Relaxed surfaces of YCoAl4 (Pmma)

Miller indices refer to the conventional cell with roughly a = 7.6 Å, b = 4.0 Å, c = 6.7 Å. A slab's termination, or an adsorbate's site, needn't be the most stable one. Unless it was free, the lattice is the bulk crystal's, which may come from another functional.

A (001) slab (16 Al, 4 Co and 4 Y atoms), relaxed in r2SCAN:
24
Lattice="3.9711 0 0 0 7.596 0 0 0 27.1608" pbc="T T F"
Y 0 1.899 7.745
Al 1.986 4.31 8.135
Al 1.986 7.084 8.135
Co 0 5.697 8.943
Al 1.986 1.899 9.968
Al 0 3.803 10.219
Al 0 7.591 10.219
Al 1.986 5.697 10.472
Co 0 1.899 11.525
Al 1.986 0.502 12.253
Al 1.986 3.296 12.253
Y 0 5.697 12.823
Y 0 1.899 14.338
Al 1.986 4.3 14.908
Al 1.986 7.094 14.908
Co 0 5.697 15.636
Al 1.986 1.899 16.688
Al 0 0.005 16.942
Al 0 3.793 16.942
Al 1.986 5.697 17.193
Co 0 1.899 18.218
Al 1.986 0.512 19.026
Al 1.986 3.286 19.026
Y 0 5.697 19.416

A (101) slab (48 Al, 12 Co and 12 Y atoms), relaxed in r2SCAN:
72
Lattice="3.9711 0 0 0 20.2564 0 0 0 30.3732" pbc="T T F"
Al 0 17.618 7.638
Y 0 0.331 8.354
Y 0 10.369 8.492
Al 1.986 15.766 8.624
Al 1.986 5.734 8.722
Al 1.986 2.661 8.891
Al 1.986 12.762 8.907
Al 1.986 8.218 9.545
Al 1.986 18.361 9.479
Co 0 6.736 9.842
Al 0 4.403 9.905
Co 0 16.79 9.859
Al 0 14.476 9.952
Co 0 2.156 10.496
Co 0 12.234 10.522
Al 1.986 0.635 10.79
Al 1.986 10.762 10.845
Al 1.986 6.173 11.327
Al 1.986 16.267 11.282
Al 1.986 3.23 11.528
Al 1.986 13.345 11.555
Y 0 8.583 12.003
Y 0 18.693 11.97
Al 0 1.608 12.689
Al 0 11.75 12.724
Y 0 4.716 13.293
Y 0 14.876 13.272
Al 1.986 10.111 13.729
Al 1.986 20.225 13.714
Al 1.986 7.12 13.994
Al 1.986 17.256 13.997
Al 1.986 2.539 14.566
Al 1.986 12.682 14.575
Co 0 1.005 14.896
Co 0 11.131 14.916
Al 0 8.862 15.187
Al 0 18.991 15.187
Co 0 6.594 15.457
Co 0 16.72 15.477
Al 1.986 5.043 15.798
Al 1.986 15.186 15.807
Al 1.986 0.468 16.376
Al 1.986 10.605 16.379
Al 1.986 7.614 16.644
Al 1.986 17.756 16.659
Y 0 2.849 17.102
Y 0 13.009 17.08
Al 0 5.975 17.649
Al 0 16.117 17.684
Y 0 9.141 18.37
Y 0 19.288 18.403
Al 1.986 4.38 18.819
Al 1.986 14.494 18.845
Al 1.986 11.552 19.046
Al 1.986 1.458 19.092
Al 1.986 6.963 19.528
Al 1.986 17.09 19.583
Co 0 5.491 19.851
Co 0 15.569 19.878
Al 0 3.249 20.421
Co 0 0.935 20.515
Co 0 10.989 20.531
Al 0 13.322 20.468
Al 1.986 9.507 20.828
Al 1.986 19.621 20.894
Al 1.986 4.962 21.466
Al 1.986 15.064 21.483
Al 1.986 1.959 21.75
Al 1.986 11.991 21.651
Y 0 7.356 21.882
Y 0 17.394 22.019
Al 0 0.107 22.735

A (211) slab (40 Al, 10 Co and 10 Y atoms), relaxed in r2SCAN:
60
Lattice="7.7878 0 0 -3.738 10.2165 0 0 0 27.1589" pbc="T T F"
Al 0.526 3.448 7.743
Co 6.879 1.579 8.015
Al 4.535 0.94 8.204
Al 5.604 3.457 8.263
Y 2.237 6.256 8.304
Al -0.053 8.473 8.337
Al 2.801 9.403 8.306
Al -0.801 5.831 8.478
Al -2.76 7.682 8.716
Y 1.504 0.624 8.837
Al 2.99 3.367 9.24
Co 4.66 5.293 9.314
Al 6.434 1.129 10.236
Co 1.076 9.398 10.261
Y 0.164 3.876 10.76
Al 0.711 7.023 10.875
Al -1.263 8.841 10.885
Al 3.727 1.091 10.952
Al -1.997 6.186 11.042
Al 4.973 3.539 11.088
Al 2.993 5.342 11.192
Y 3.523 8.455 11.347
Co 2.639 2.927 11.816
Al 0.968 1.014 11.906
Al 0.728 9.078 12.71
Co -0.929 7.165 12.794
Y 5.949 1.622 13.272
Al -1.296 4.74 13.438
Al 4.499 6.558 13.492
Al 3.738 3.903 13.579
Al -2.025 9.011 13.579
Al 2.977 1.248 13.667
Al 0.984 3.066 13.721
Y 1.527 6.184 13.887
Co 0.617 0.641 14.365
Al 3.01 8.944 14.449
Co 4.837 4.878 15.343
Al -1.279 6.791 15.253
Y 0.215 9.567 15.812
Al 4.483 2.464 15.967
Al 1.685 1.62 16.117
Al 2.503 4.266 16.07
Al 3.749 6.714 16.207
Al 6.765 0.783 16.284
Al -2.787 9.181 16.274
Y -0.475 3.93 16.398
Al 1.042 6.676 16.923
Co 2.662 8.624 16.898
Co 2.816 2.513 17.845
Al 4.486 4.439 17.919
Y -1.816 7.181 18.322
Al 2.448 0.124 18.443
Al 0.489 1.975 18.68
Al 3.791 9.549 18.822
Y 5.239 1.55 18.855
Al 1.872 4.348 18.896
Al 0.937 8.619 18.853
Al 2.941 6.866 18.954
Co 0.597 6.226 19.144
Al -0.838 4.357 19.416

A (012) slab (32 Al, 8 Co and 8 Y atoms), relaxed in r2SCAN:
48
Lattice="7.596 0 0 0 10.3903 0 0 0 25.1012" pbc="T T F"
Al 1.899 1.406 7.649
Co 1.899 3.772 7.965
Y 1.899 8.703 8.209
Al 0.521 5.76 8.41
Al 3.277 5.76 8.41
Al 3.946 2.996 8.513
Al 7.448 2.996 8.513
Al 4.316 0.25 8.872
Al 7.078 0.25 8.872
Y 5.697 7.753 9.288
Al 5.697 4.734 9.641
Co 5.697 2.162 9.731
Al 1.899 4.345 10.221
Co 1.899 6.932 10.311
Y 1.899 1.391 10.734
Al 0.508 8.902 10.991
Al 3.29 8.902 10.991
Al 3.817 6.05 11.227
Al 7.577 6.05 11.227
Al 4.321 3.258 11.494
Al 7.073 3.258 11.494
Y 5.697 0.399 11.86
Co 5.697 5.242 12.275
Al 5.697 7.77 12.331
Al 1.899 7.407 12.77
Co 1.899 9.935 12.826
Y 1.899 4.388 13.242
Al 0.523 1.529 13.607
Al 3.275 1.529 13.607
Al 0.019 9.127 13.874
Al 3.779 9.127 13.874
Al 4.306 6.275 14.11
Al 7.088 6.275 14.11
Y 5.697 3.396 14.367
Co 5.697 8.245 14.79
Al 5.697 0.442 14.88
Co 1.899 2.625 15.37
Al 1.899 0.053 15.46
Y 1.899 7.424 15.814
Al 0.518 4.537 16.229
Al 3.28 4.537 16.229
Al 0.148 1.79 16.588
Al 3.65 1.79 16.588
Al 4.319 9.417 16.691
Al 7.075 9.417 16.691
Y 5.697 6.474 16.892
Co 5.697 1.014 17.136
Al 5.697 3.381 17.452
